Relaxed surfaces of FeCo2Pd3 (P4/mmm)

Miller indices refer to the conventional cell with roughly a = 2.8 Å, c = 10.1 Å. A slab's termination, or an adsorbate's site, needn't be the most stable one. Unless it was free, the lattice is the bulk crystal's, which may come from another functional.

A (001) slab (4 Co, 2 Fe and 6 Pd atoms, net moment 15.3 μB), relaxed in r2SCAN with the first 6 atoms held:
12
Lattice="2.8101 0 0 0 2.8101 0 0 0 32.3654" pbc="T T F"
Co 1.405 1.405 11.592
Pd 0 0 13.244
Pd 1.405 1.405 15.203
Pd 0 0 17.162
Co 1.405 1.405 18.814
Fe 0 0 20.214
Pd 0 0 7.145
Co 1.405 1.405 8.79
Fe 0 0 10.19
Co 1.405 1.405 21.621
Pd 0 0 23.263
Pd 1.405 1.405 25.181

A (103) slab (10 Co, 5 Fe and 15 Pd atoms, net moment 38.7 μB), relaxed in r2SCAN with the first 6 atoms held:
30
Lattice="2.8101 0 0 0 13.0964 0 0 0 23.2537" pbc="T T F"
Pd 0 11.814 11.441
Co 1.405 9.646 11.453
Pd 1.405 1.122 11.627
Fe 0 7.67 11.627
Pd 0 3.525 11.813
Co 1.405 5.694 11.801
Pd 0 2.289 7.17
Co 1.405 0.138 7.271
Fe 0 11.227 7.296
Pd 1.405 4.691 7.375
Pd 0 7.094 7.488
Co 1.405 9.227 7.548
Co 1.405 11.475 9.22
Pd 0 0.543 9.327
Pd 1.405 2.942 9.497
Fe 0 9.503 9.478
Co 1.405 7.535 9.629
Pd 0 5.356 9.677
Co 1.405 7.804 13.625
Pd 0 9.983 13.577
Fe 0 5.837 13.775
Pd 1.405 12.397 13.757
Pd 0 1.7 13.927
Co 1.405 3.864 14.034
Co 1.405 6.113 15.706
Pd 0 8.245 15.765
Pd 1.405 10.649 15.879
Co 1.405 2.105 15.983
Fe 0 4.112 15.957
Pd 0 13.05 16.084

A (102) slab (10 Co, 5 Fe and 15 Pd atoms, net moment 38.7 μB), relaxed in r2SCAN with the first 10 atoms held:
30
Lattice="2.8101 0 0 0 11.4905 0 0 0 25.9944" pbc="T T F"
Pd 0 1.288 11.084
Co 1.405 10.65 11.501
Fe 0 8.742 12.042
Co 1.405 6.833 12.583
Pd 0 4.705 13
Pd 1.405 2.309 13.268
Pd 0 11.404 13.535
Co 1.405 9.276 13.952
Fe 0 7.367 14.493
Co 1.405 5.459 15.034
Fe 0 0.122 7.292
Co 1.405 9.675 7.672
Pd 0 7.506 8.088
Pd 1.405 5.063 8.393
Pd 0 2.629 8.514
Co 1.405 0.545 9.102
Fe 0 10.093 9.589
Co 1.405 8.198 10.134
Pd 0 6.068 10.558
Pd 1.405 3.653 10.774
Pd 0 3.373 15.562
Pd 1.405 0.946 15.707
Pd 0 9.991 15.972
Co 1.405 7.835 16.482
Fe 0 5.891 16.883
Co 1.405 4.119 17.742
Pd 0 1.944 17.906
Pd 1.405 11.041 18.111
Pd 0 8.66 18.477
Co 1.405 6.484 18.669

A (101) slab (8 Co, 4 Fe and 12 Pd atoms, net moment 31.2 μB), relaxed in r2SCAN with the first 8 atoms held:
24
Lattice="2.8101 0 0 0 10.4088 0 0 0 24.347" pbc="T T F"
Pd 1.405 3.687 10.821
Fe 0 8.892 10.821
Pd 0 1.421 11.645
Co 1.405 7.164 11.795
Co 1.405 9.86 12.551
Pd 0 5.194 12.702
Pd 1.405 2.928 13.526
Fe 0 8.133 13.526
Co 1.405 0.918 7.348
Pd 0 6.787 7.36
Fe 0 9.487 8.046
Pd 1.405 4.504 8.118
Pd 0 2.256 8.902
Co 1.405 7.891 9.146
Co 1.405 0.184 9.746
Pd 0 5.935 10.023
Pd 0 0.681 14.324
Co 1.405 6.432 14.601
Co 1.405 9.133 15.201
Pd 0 4.36 15.445
Pd 1.405 2.112 16.229
Fe 0 7.537 16.301
Co 1.405 5.698 16.999
Pd 0 10.237 16.987
